Relaxed structures: P63/mmc Zr3Al3C5(0001) on Fm-3m Au(110)

5 cells of Zr3Al3C5(0001) on 4 of Au(110), with [1-100] along [1-10]; the film is strained by +0.4% and −1.6% in the plane and +0.5% along its normal. The learned potential PET-MAD placed the film on the substrate, for up to three pairs of terminations. DFT then relaxed up to 6 Å on each side of the interface, with the rest of the substrate held and the rest of the film rigid, and the same atoms of each slab alone.

The interface (15 Al, 32 Au, 25 C and 15 Zr atoms), relaxed in r2SCAN+rVV10:
87
Lattice="-5.8147 0 0 -2.9074 -8.2232 0 0 0 38.4" pbc="T T F"
Au -7.262 -6.171 7.087
Au -4.355 -6.171 7.087
Au -4.355 -2.059 7.087
Au -1.447 -2.059 7.087
Au -5.81 -4.115 8.346
Au -2.903 -4.115 8.346
Au -5.81 -0.004 8.346
Au -2.903 -0.004 8.346
Au -7.264 -6.169 9.93
Au -4.357 -6.169 9.93
Au -4.357 -2.057 9.93
Au -1.45 -2.057 9.93
Au -5.813 -4.111 11.344
Au -2.906 -4.111 11.344
Au -5.813 0.001 11.344
Au -2.906 0.001 11.344
Au -7.279 -6.17 12.821
Au -4.38 -6.162 12.83
Au -4.379 -2.062 12.828
Au -1.466 -2.052 12.822
Au -2.937 -8.217 14.239
Au -2.932 -4.116 14.227
Au -2.939 -0.008 14.245
Au -5.856 -4.11 14.269
Au -7.32 -6.153 15.784
Au -4.422 -6.173 15.775
Au -4.424 -2.062 15.766
Au -1.507 -2.073 15.788
Au -5.901 -8.211 17.142
Au -3.006 -4.108 17.118
Au -0.084 -0.021 17.135
Au -5.824 -4.125 17.239
Al -7.457 -7.452 19.184
Al -4.521 -5.747 19.158
Al -1.669 -4.145 19.232
Al -4.514 -2.545 19.156
Al -1.643 -0.834 19.179
C -5.502 -7.394 20.016
C -2.612 -5.807 20.002
C -2.608 -2.481 20.008
C -5.501 -0.896 20.006
C -5.506 -4.146 20.064
Zr -3.585 -7.435 21.487
Zr -6.487 -5.79 21.483
Zr -3.587 -4.142 21.513
Zr -6.488 -2.498 21.481
Zr -3.583 -0.852 21.487
C -7.462 -7.437 22.793
C -4.549 -5.788 22.805
C -1.648 -4.143 22.797
C -4.549 -2.497 22.804
C -1.645 -0.848 22.795
Zr -5.521 -7.429 24.167
Zr -2.616 -5.787 24.17
Zr -5.522 -4.141 24.168
Zr -2.616 -2.494 24.17
Zr -5.522 -0.853 24.166
C -3.585 -7.431 25.572
C -6.493 -5.786 25.572
C -3.585 -4.141 25.572
C -6.493 -2.497 25.572
C -3.585 -0.852 25.572
Zr -7.468 -7.429 26.831
Zr -4.561 -5.785 26.831
Zr -1.653 -4.14 26.831
Zr -4.561 -2.495 26.831
Zr -1.653 -0.851 26.831
C -5.524 -7.43 28.26
C -2.617 -5.785 28.26
C -5.524 -4.14 28.26
C -2.617 -2.496 28.26
C -5.524 -0.851 28.26
Al -3.588 -7.429 29.145
Al -6.495 -5.785 29.145
Al -3.588 -4.14 29.145
Al -6.495 -2.495 29.145
Al -3.588 -0.851 29.145
C -3.598 -7.431 31.111
C -6.506 -5.786 31.111
C -3.598 -4.142 31.111
C -6.506 -2.497 31.111
C -3.598 -0.852 31.111
Al -5.52 -7.431 31.322
Al -2.612 -5.786 31.322
Al -5.52 -4.141 31.322
Al -2.612 -2.497 31.322
Al -5.52 -0.852 31.322

The strained slab of P63/mmc Zr3Al3C5(0001) alone (15 Al, 25 C and 15 Zr atoms), relaxed in r2SCAN+rVV10:
55
Lattice="-5.8147 0 0 -2.9074 -8.2232 0 0 0 25.6" pbc="T T F"
Al -7.495 -7.44 6.781
Al -4.588 -5.795 6.781
Al -1.681 -4.151 6.781
Al -4.588 -2.505 6.781
Al -1.681 -0.861 6.781
C -5.565 -7.439 7.324
C -2.658 -5.795 7.324
C -5.565 -4.15 7.324
C -2.658 -2.506 7.324
C -5.565 -0.86 7.324
Zr -3.61 -7.442 9.034
Zr -6.517 -5.797 9.034
Zr -3.61 -4.152 9.034
Zr -6.517 -2.508 9.034
Zr -3.61 -0.863 9.034
C -7.492 -7.441 10.258
C -4.585 -5.796 10.258
C -1.677 -4.151 10.258
C -4.585 -2.507 10.258
C -1.677 -0.862 10.258
Zr -5.555 -7.441 11.66
Zr -2.648 -5.796 11.66
Zr -5.555 -4.151 11.66
Zr -2.648 -2.507 11.66
Zr -5.555 -0.862 11.66
C -3.616 -7.438 13.05
C -6.523 -5.793 13.05
C -3.616 -4.148 13.05
C -6.523 -2.504 13.05
C -3.616 -0.859 13.05
Zr -7.499 -7.436 14.31
Zr -4.591 -5.792 14.31
Zr -1.684 -4.147 14.31
Zr -4.591 -2.502 14.31
Zr -1.684 -0.858 14.31
C -5.555 -7.436 15.739
C -2.648 -5.792 15.739
C -5.555 -4.147 15.739
C -2.648 -2.503 15.739
C -5.555 -0.858 15.739
Al -3.619 -7.436 16.623
Al -6.526 -5.792 16.623
Al -3.619 -4.147 16.623
Al -6.526 -2.502 16.623
Al -3.619 -0.858 16.623
C -3.629 -7.438 18.589
C -6.536 -5.793 18.589
C -3.629 -4.149 18.589
C -6.536 -2.504 18.589
C -3.629 -0.859 18.589
Al -5.551 -7.438 18.801
Al -2.643 -5.793 18.801
Al -5.551 -4.148 18.801
Al -2.643 -2.504 18.801
Al -5.551 -0.859 18.801

The interface (15 Al, 32 Au, 25 C and 15 Zr atoms), relaxed in r2SCAN+rVV10:
87
Lattice="-5.8147 0 0 -2.9074 -8.2232 0 0 0 38.4" pbc="T T F"
Au -7.262 -6.171 7.144
Au -4.355 -6.171 7.144
Au -4.355 -2.059 7.144
Au -1.447 -2.059 7.144
Au -5.81 -4.115 8.403
Au -2.903 -4.115 8.403
Au -5.81 -0.004 8.403
Au -2.903 -0.004 8.403
Au -7.264 -6.169 9.987
Au -4.357 -6.169 9.987
Au -4.357 -2.057 9.987
Au -1.45 -2.057 9.987
Au -5.813 -4.111 11.401
Au -2.906 -4.111 11.401
Au -5.813 0.001 11.401
Au -2.906 0.001 11.401
Au -4.361 -2.058 12.839
Au -1.453 -2.054 12.838
Au -7.277 -6.169 12.857
Au -4.354 -6.166 12.859
Au -5.817 -8.206 14.302
Au -5.821 -4.131 14.305
Au -2.907 -8.186 14.355
Au -2.902 -4.155 14.356
Au -4.353 -2.07 15.7
Au -1.451 -2.047 15.707
Au -7.19 -6.175 15.848
Au -4.407 -6.171 15.836
Au -2.893 -8.173 17.15
Au -2.893 -4.176 17.149
Au -5.812 -3.938 17.148
Au -2.911 -0.178 17.152
Al -7.497 -6.191 19.204
Al -1.716 -2.868 19.211
Al -4.623 -1.29 19.206
Al -4.622 -4.599 19.341
C -8.504 -7.836 19.411
Al -4.62 -7.786 19.354
C -2.69 -4.547 19.407
C -5.611 -2.927 19.386
C -2.704 -1.232 19.388
C -5.624 -6.193 19.509
Al -8.508 -7.848 21.397
Al -5.639 -6.194 21.446
Al -2.696 -4.539 21.395
Al -5.629 -2.921 21.39
Al -2.724 -1.243 21.391
C -4.641 -7.842 22.225
C -7.573 -6.192 22.231
C -4.642 -4.543 22.225
C -1.746 -2.893 22.202
C -4.653 -1.268 22.204
Zr -6.594 -7.848 23.707
Zr -3.684 -6.201 23.7
Zr -6.594 -4.554 23.706
Zr -3.688 -2.912 23.698
Zr -0.781 -1.266 23.697
C -8.527 -7.841 24.986
C -5.62 -6.197 24.986
C -2.712 -4.552 24.986
C -5.62 -2.908 24.986
C -2.712 -1.263 24.986
Zr -4.647 -7.841 26.378
Zr -7.555 -6.197 26.378
Zr -4.647 -4.552 26.378
Zr -1.74 -2.908 26.378
Zr -4.647 -1.263 26.378
C -6.583 -7.842 27.779
C -3.676 -6.198 27.779
C -6.583 -4.553 27.779
C -3.676 -2.909 27.779
C -0.769 -1.264 27.779
Zr -8.514 -7.841 28.998
Zr -5.606 -6.197 28.998
Zr -2.699 -4.552 28.998
Zr -5.606 -2.907 28.998
Zr -2.699 -1.263 28.998
C -4.655 -7.84 30.778
C -7.562 -6.195 30.778
C -4.655 -4.551 30.778
C -1.748 -2.906 30.778
C -4.655 -1.261 30.778
Al -6.582 -7.839 31.227
Al -3.675 -6.195 31.227
Al -6.582 -4.55 31.227
Al -3.675 -2.905 31.227
Al -0.768 -1.261 31.227

The strained slab of P63/mmc Zr3Al3C5(0001) alone (15 Al, 25 C and 15 Zr atoms), relaxed in r2SCAN+rVV10:
55
Lattice="-5.8147 0 0 -2.9074 -8.2232 0 0 0 25.6" pbc="T T F"
Al -4.641 -7.847 6.785
Al -7.548 -6.203 6.785
Al -4.641 -4.558 6.785
Al -1.733 -2.914 6.785
Al -4.641 -1.269 6.785
C -8.537 -7.841 6.992
C -5.629 -6.196 6.992
C -2.722 -4.552 6.992
C -5.63 -2.907 6.992
C -2.722 -1.263 6.992
Al -8.527 -7.84 8.959
Al -5.62 -6.195 8.959
Al -2.713 -4.551 8.959
Al -5.62 -2.906 8.959
Al -2.713 -1.261 8.959
C -4.652 -7.839 9.845
C -7.559 -6.195 9.845
C -4.652 -4.55 9.845
C -1.745 -2.905 9.845
C -4.652 -1.261 9.845
Zr -6.596 -7.843 11.269
Zr -3.689 -6.198 11.269
Zr -6.596 -4.553 11.269
Zr -3.689 -2.909 11.269
Zr -0.781 -1.264 11.269
C -8.527 -7.841 12.585
C -5.619 -6.197 12.585
C -2.712 -4.552 12.585
C -5.619 -2.907 12.585
C -2.712 -1.263 12.585
Zr -4.647 -7.841 13.976
Zr -7.554 -6.197 13.976
Zr -4.647 -4.552 13.976
Zr -1.74 -2.907 13.976
Zr -4.647 -1.263 13.976
C -6.583 -7.842 15.378
C -3.676 -6.198 15.378
C -6.583 -4.553 15.378
C -3.676 -2.908 15.378
C -0.768 -1.264 15.378
Zr -8.514 -7.841 16.596
Zr -5.606 -6.197 16.596
Zr -2.699 -4.552 16.596
Zr -5.606 -2.907 16.596
Zr -2.699 -1.263 16.596
C -4.655 -7.84 18.377
C -7.562 -6.195 18.377
C -4.655 -4.551 18.377
C -1.747 -2.906 18.377
C -4.655 -1.261 18.377
Al -6.582 -7.839 18.826
Al -3.675 -6.194 18.826
Al -6.582 -4.55 18.826
Al -3.675 -2.905 18.826
Al -0.767 -1.261 18.826
